Relaxed surfaces of PtZn26O27 (I4/mmm)

Miller indices refer to the conventional cell with roughly a = 9.0 Å, c = 13.1 Å. A slab's termination, or an adsorbate's site, needn't be the most stable one. Unless it was free, the lattice is the bulk crystal's, which may come from another functional.

A (001) slab (54 O, 2 Pt and 52 Zn atoms), relaxed in r2SCAN with the first 36 atoms held:
108
Lattice="8.9863 0 0 0 8.9863 0 0 0 25.3875" pbc="T T F"
Pt 0 0 11.683
Zn 3.016 0 11.683
Zn 5.97 0 11.683
O 1.453 1.453 11.683
O 4.493 1.475 11.683
O 7.533 1.453 11.683
Zn 0 3.016 11.683
Zn 2.967 2.967 11.683
Zn 6.02 2.967 11.683
O 1.475 4.493 11.683
O 4.493 4.493 11.683
O 7.511 4.493 11.683
Zn 0 5.97 11.683
Zn 2.967 6.02 11.683
Zn 6.02 6.02 11.683
O 1.453 7.533 11.683
O 4.493 7.511 11.683
O 7.533 7.533 11.683
Zn 4.493 4.493 13.705
O 2.936 2.936 13.78
O 6.05 2.936 13.78
O 2.936 6.05 13.78
O 6.05 6.05 13.78
O 2.982 0 13.897
O 6.004 0 13.897
Zn 1.46 1.46 13.937
Zn 4.493 1.501 13.879
Zn 7.527 1.46 13.937
O 0 2.982 13.897
Zn 1.501 4.493 13.879
Zn 7.485 4.493 13.879
O 0 6.004 13.897
Zn 1.46 7.527 13.937
Zn 4.493 7.485 13.879
Zn 7.527 7.527 13.937
O 0 0 14.335
Zn 0 0 7.142
O 1.538 1.538 7.231
O 7.449 1.538 7.231
O 1.538 7.449 7.231
O 7.449 7.449 7.231
Zn 2.993 0 7.362
Zn 5.993 0 7.362
O 4.493 1.494 7.373
Zn 0 2.993 7.362
Zn 2.994 2.994 7.387
Zn 5.992 2.994 7.387
O 1.494 4.493 7.373
O 4.493 4.493 7.388
O 7.493 4.493 7.373
Zn 0 5.993 7.362
Zn 2.994 5.992 7.387
Zn 5.992 5.992 7.387
O 4.493 7.493 7.373
O 0 0 9.079
Zn 1.458 1.458 9.426
Zn 7.529 1.458 9.426
Zn 1.458 7.529 9.426
Zn 7.529 7.529 9.426
O 2.97 0 9.514
O 6.016 0 9.514
Zn 4.493 1.497 9.502
O 0 2.97 9.514
Zn 1.497 4.493 9.502
Zn 4.493 4.493 9.532
Zn 7.49 4.493 9.502
O 0 6.016 9.514
Zn 4.493 7.49 9.502
O 2.979 2.979 9.558
O 6.008 2.979 9.558
O 2.979 6.008 9.558
O 6.008 6.008 9.558
O 4.493 4.493 15.675
Zn 2.984 0 16.063
Zn 6.003 0 16.063
O 4.493 1.506 16.056
O 1.563 1.563 16.141
O 7.423 1.563 16.141
Zn 0 2.984 16.063
Zn 3.044 3.044 16.058
Zn 5.943 3.044 16.058
O 1.506 4.493 16.056
O 7.48 4.493 16.056
Zn 3.044 5.943 16.058
Zn 5.943 5.943 16.058
Zn 0 6.003 16.063
O 1.563 7.423 16.141
O 7.423 7.423 16.141
O 4.493 7.48 16.056
Zn 0 0 16.252
Zn 1.51 1.51 18.214
Zn 4.493 1.48 18.183
Zn 7.477 1.51 18.214
Zn 1.48 4.493 18.183
Zn 7.506 4.493 18.183
Zn 1.51 7.477 18.214
Zn 4.493 7.506 18.183
Zn 7.477 7.477 18.214
O 0 0 18.27
O 2.993 0 18.255
O 5.994 0 18.255
O 0 2.993 18.255
O 3.022 3.022 18.276
O 5.964 3.022 18.276
O 0 5.994 18.255
O 3.022 5.964 18.276
O 5.964 5.964 18.276
Pt 4.493 4.493 18.494

A (001) slab (54 O, 2 Pt and 52 Zn atoms), relaxed in r2SCAN:
108
Lattice="8.9863 0 0 0 8.9863 0 0 0 26.1201" pbc="T T F"
O 0 0 6.879
Zn 1.423 1.423 7.536
Zn 7.563 1.423 7.536
Zn 1.423 7.563 7.536
Zn 7.563 7.563 7.536
O 2.992 0 7.63
O 5.995 0 7.63
O 0 2.992 7.63
O 2.987 2.987 7.647
O 5.999 2.987 7.647
O 0 5.995 7.63
O 2.987 5.999 7.647
O 5.999 5.999 7.647
Zn 4.493 1.499 7.666
Zn 1.499 4.493 7.666
Zn 4.493 4.493 7.665
Zn 7.487 4.493 7.666
Zn 4.493 7.487 7.666
Pt 0 0 9.71
Zn 3.012 0 9.776
Zn 5.974 0 9.776
O 1.455 1.455 9.767
O 4.493 1.49 9.797
O 7.531 1.455 9.767
Zn 0 3.012 9.776
Zn 2.984 2.984 9.76
Zn 6.003 2.984 9.76
O 1.49 4.493 9.797
O 4.493 4.493 9.792
O 7.496 4.493 9.797
Zn 0 5.974 9.776
Zn 2.984 6.003 9.76
Zn 6.003 6.003 9.76
O 1.455 7.531 9.767
O 4.493 7.496 9.797
O 7.531 7.531 9.767
Zn 4.493 4.493 11.817
O 2.94 2.94 11.876
O 6.047 2.94 11.876
O 2.94 6.047 11.876
O 6.047 6.047 11.876
O 2.983 0 11.974
O 6.004 0 11.974
Zn 1.467 1.467 12.017
Zn 4.493 1.504 11.967
Zn 7.52 1.467 12.017
O 0 2.983 11.974
Zn 1.504 4.493 11.967
Zn 7.483 4.493 11.967
O 0 6.004 11.974
Zn 1.467 7.52 12.017
Zn 4.493 7.483 11.967
Zn 7.52 7.52 12.017
O 0 0 12.364
O 4.493 4.493 13.756
O 4.493 1.51 14.146
Zn 3.026 3.026 14.103
Zn 5.96 3.026 14.103
O 1.51 4.493 14.146
O 7.476 4.493 14.146
Zn 3.026 5.96 14.103
Zn 5.96 5.96 14.103
O 4.493 7.476 14.146
Zn 2.989 0 14.153
Zn 5.997 0 14.153
O 1.554 1.554 14.244
O 7.433 1.554 14.244
Zn 0 2.989 14.153
Zn 0 5.997 14.153
O 1.554 7.433 14.244
O 7.433 7.433 14.244
Zn 0 0 14.303
O 0 0 16.328
O 3.003 0 16.323
O 5.983 0 16.323
Zn 4.493 1.481 16.344
O 0 3.003 16.323
Zn 1.481 4.493 16.344
Zn 7.506 4.493 16.344
O 0 5.983 16.323
Zn 4.493 7.506 16.344
Zn 1.509 1.509 16.36
Zn 7.477 1.509 16.36
O 3.038 3.038 16.353
O 5.948 3.038 16.353
Pt 4.493 4.493 16.41
O 3.038 5.948 16.353
O 5.948 5.948 16.353
Zn 1.509 7.477 16.36
Zn 7.477 7.477 16.36
Zn 0 0 18.455
Zn 2.994 0 18.454
Zn 5.992 0 18.454
O 1.506 1.506 18.473
O 4.493 1.501 18.49
O 7.48 1.506 18.473
Zn 0 2.994 18.454
O 1.501 4.493 18.49
O 7.485 4.493 18.49
Zn 0 5.992 18.454
O 1.506 7.48 18.473
O 4.493 7.485 18.49
O 7.48 7.48 18.473
Zn 3.07 3.07 18.584
Zn 5.917 3.07 18.584
Zn 3.07 5.917 18.584
Zn 5.917 5.917 18.584
O 4.493 4.493 19.241

A (110) slab (54 O, 2 Pt and 52 Zn atoms), relaxed in r2SCAN:
108
Lattice="9.158 0 0 -0.34 9.1516 0 0 0 24.9789" pbc="T T F"
Zn 0 0 7.095
O 7.762 1.345 7.101
O 1.629 1.69 7.142
O 7.189 7.461 7.142
O 1.056 7.806 7.101
Zn 3.04 0.06 7.237
O 4.703 1.505 7.198
Zn -0.053 3.04 7.237
Zn 2.992 3.105 7.191
O 7.489 4.396 7.198
O 4.409 4.576 7.175
O 1.329 4.756 7.198
Zn 5.826 6.046 7.191
Zn 8.871 6.111 7.237
O 4.115 7.647 7.198
Zn 5.778 9.092 7.237
Zn 6.106 2.94 7.29
Zn 2.712 6.211 7.29
O 0 0 9.32
O 3.036 0.157 9.314
Zn 7.723 1.383 9.295
Zn 4.616 1.524 9.31
Zn 1.513 1.57 9.289
O 0.044 3.039 9.314
O 2.993 3.106 9.31
Zn 7.467 4.482 9.31
Pt 4.409 4.576 9.262
Zn 1.351 4.67 9.31
O 5.825 6.046 9.31
O 8.774 6.112 9.314
Zn 4.201 7.628 9.31
Zn 7.305 7.582 9.289
Zn 1.095 7.769 9.295
O 5.782 8.995 9.314
O 6.341 2.714 9.354
O 2.477 6.438 9.354
O 4.409 4.576 11.316
Zn 3.046 0.006 11.432
O 4.544 1.514 11.416
Zn -0.107 3.044 11.432
Zn 2.933 3.043 11.442
Zn 6.036 3.008 11.387
O 1.344 4.597 11.416
O 7.474 4.555 11.416
Zn 2.782 6.143 11.387
Zn 5.885 6.108 11.442
Zn 8.925 6.107 11.432
O 4.274 7.638 11.416
Zn 5.772 9.146 11.432
Zn 0 0 11.469
O 7.661 1.442 11.527
O 1.484 1.54 11.451
O 7.334 7.612 11.451
O 1.157 7.709 11.527
Zn 1.476 1.532 13.537
Zn 4.516 1.532 13.546
O 2.925 3.036 13.528
O 5.906 3.134 13.451
Zn 1.363 4.57 13.546
Zn 4.409 4.576 13.51
Zn 7.455 4.582 13.546
O 2.912 6.018 13.451
O 5.893 6.116 13.528
Zn 4.302 7.62 13.546
Zn 7.341 7.619 13.537
O 6.093 0.021 13.563
Zn 7.531 1.567 13.592
O 9.023 3.062 13.563
O -0.205 6.09 13.563
Zn 1.287 7.584 13.592
O 2.725 9.131 13.563
O 0 0 13.663
O 7.226 1.862 15.625
O 1.592 7.29 15.625
Pt 0 0 15.716
Zn 6.1 0.094 15.669
O 1.416 1.47 15.669
O 4.365 1.537 15.665
Zn 2.896 3.006 15.69
Zn 8.95 3.052 15.669
Zn 5.844 3.193 15.684
O 1.373 4.419 15.665
O 4.409 4.576 15.659
O 7.445 4.733 15.665
Zn 2.974 5.959 15.684
Zn -0.132 6.099 15.669
Zn 5.922 6.146 15.69
O 4.453 7.615 15.665
O 7.402 7.682 15.669
Zn 2.718 9.058 15.669
Zn 4.462 1.536 17.742
Zn 7.461 1.635 17.689
Zn 1.369 4.516 17.742
Zn 7.449 4.636 17.742
Zn 1.357 7.516 17.689
Zn 4.356 7.616 17.742
O 0 0 17.804
O 6.078 0.18 17.781
Zn 1.417 1.47 17.788
O 2.78 2.886 17.837
O 8.864 3.071 17.781
O -0.046 6.081 17.781
O 6.038 6.266 17.837
Zn 7.401 7.681 17.788
O 2.74 8.972 17.781
O 5.805 3.231 17.878
Zn 4.409 4.576 17.884
O 3.013 5.921 17.878

A (100) slab (81 O, 3 Pt and 78 Zn atoms), relaxed in r2SCAN:
162
Lattice="8.9863 0 0 0 13.1895 0 0 0 29.1399" pbc="T T F"
O 2.887 1.883 7.116
O 6.099 1.883 7.116
O 2.887 11.307 7.116
O 6.099 11.307 7.116
Zn 3.059 0 7.252
Zn 5.927 0 7.252
Zn 4.493 2.753 7.706
Zn 4.493 10.437 7.706
Zn 1.593 2.113 8.489
Zn 7.394 2.113 8.489
Zn 1.593 11.076 8.489
Zn 7.394 11.076 8.489
O 4.493 0 8.72
O 4.493 4.558 8.652
O 4.493 8.632 8.652
O 1.46 0 8.815
O 7.526 0 8.815
Zn 4.493 6.595 8.764
O 0 3.087 8.947
O 0 10.103 8.947
Zn 3.067 0 10.04
Zn 5.92 0 10.04
Zn 0 4.648 10.015
Zn 0 8.542 10.015
Zn 3.08 4.415 10.126
Zn 5.906 4.415 10.126
O 0 6.595 10.135
Zn 3.08 8.775 10.126
Zn 5.906 8.775 10.126
Pt 0 0 10.18
O 2.841 2.375 10.153
O 6.145 2.375 10.153
O 3.045 6.595 10.18
O 5.941 6.595 10.18
O 2.841 10.815 10.153
O 6.145 10.815 10.153
Zn 4.493 2.186 11.44
Zn 4.493 11.003 11.44
O 1.489 4.446 11.528
O 7.498 4.446 11.528
Zn 1.51 6.595 11.488
Zn 7.477 6.595 11.488
O 1.489 8.744 11.528
O 7.498 8.744 11.528
O 1.506 0 11.589
O 4.493 0 11.561
O 7.48 0 11.589
Zn 1.53 2.23 11.6
Zn 7.457 2.23 11.6
Zn 4.493 6.595 11.629
Zn 1.53 10.96 11.6
Zn 7.457 10.96 11.6
O 4.493 4.373 11.684
O 4.493 8.816 11.684
O 0 2.224 12.954
Zn 0 4.429 13.036
Zn 0 8.76 13.036
O 0 10.965 12.954
Zn 0 0 13.082
Zn 2.999 0 13.057
Zn 5.988 0 13.057
O 2.961 2.103 13.054
O 6.025 2.103 13.054
Zn 3.027 4.332 13.125
Zn 5.959 4.332 13.125
O 0 6.595 13.103
O 2.99 6.595 13.145
O 5.996 6.595 13.145
Zn 3.027 8.858 13.125
Zn 5.959 8.858 13.125
O 2.961 11.087 13.054
O 6.025 11.087 13.054
O 1.448 0 14.57
O 4.493 0 14.57
O 7.539 0 14.57
Zn 4.493 2.045 14.57
Zn 1.523 2.184 14.57
Zn 7.463 2.184 14.57
O 4.493 3.974 14.57
O 1.493 4.324 14.57
O 7.493 4.324 14.57
Zn 1.461 6.595 14.57
Pt 4.493 6.595 14.57
Zn 7.525 6.595 14.57
O 1.493 8.865 14.57
O 7.493 8.865 14.57
O 4.493 9.215 14.57
Zn 1.523 11.006 14.57
Zn 7.463 11.006 14.57
Zn 4.493 11.145 14.57
Zn 3.027 4.332 16.015
Zn 5.959 4.332 16.015
O 0 6.595 16.037
O 2.99 6.595 15.995
O 5.996 6.595 15.995
Zn 3.027 8.858 16.015
Zn 5.959 8.858 16.015
Zn 0 0 16.058
Zn 2.999 0 16.083
Zn 5.988 0 16.083
O 2.961 2.103 16.086
O 6.025 2.103 16.086
Zn 0 4.429 16.104
Zn 0 8.76 16.104
O 2.961 11.087 16.086
O 6.025 11.087 16.086
O 0 2.224 16.186
O 0 10.965 16.186
Zn 1.53 2.23 17.54
Zn 7.457 2.23 17.54
O 4.493 4.373 17.455
Zn 4.493 6.595 17.511
O 4.493 8.816 17.455
Zn 1.53 10.96 17.54
Zn 7.457 10.96 17.54
O 1.506 0 17.551
O 4.493 0 17.579
O 7.48 0 17.551
O 1.489 4.446 17.612
O 7.498 4.446 17.612
O 1.489 8.744 17.612
O 7.498 8.744 17.612
Zn 4.493 2.186 17.7
Zn 1.51 6.595 17.652
Zn 7.477 6.595 17.652
Zn 4.493 11.003 17.7
Pt 0 0 18.96
O 2.841 2.375 18.987
O 6.145 2.375 18.987
Zn 3.08 4.415 19.014
Zn 5.906 4.415 19.014
O 0 6.595 19.004
O 3.045 6.595 18.96
O 5.941 6.595 18.96
Zn 3.08 8.775 19.014
Zn 5.906 8.775 19.014
O 2.841 10.815 18.987
O 6.145 10.815 18.987
Zn 3.067 0 19.099
Zn 5.92 0 19.099
Zn 0 4.648 19.125
Zn 0 8.542 19.125
O 0 3.087 20.193
O 0 10.103 20.193
O 1.46 0 20.325
O 7.526 0 20.325
O 4.493 0 20.42
Zn 4.493 6.595 20.376
O 4.493 4.558 20.488
O 4.493 8.632 20.488
Zn 1.593 2.113 20.651
Zn 7.394 2.113 20.651
Zn 1.593 11.076 20.651
Zn 7.394 11.076 20.651
Zn 4.493 2.753 21.434
Zn 4.493 10.437 21.434
Zn 3.059 0 21.888
Zn 5.927 0 21.888
O 2.887 1.883 22.024
O 6.099 1.883 22.024
O 2.887 11.307 22.024
O 6.099 11.307 22.024
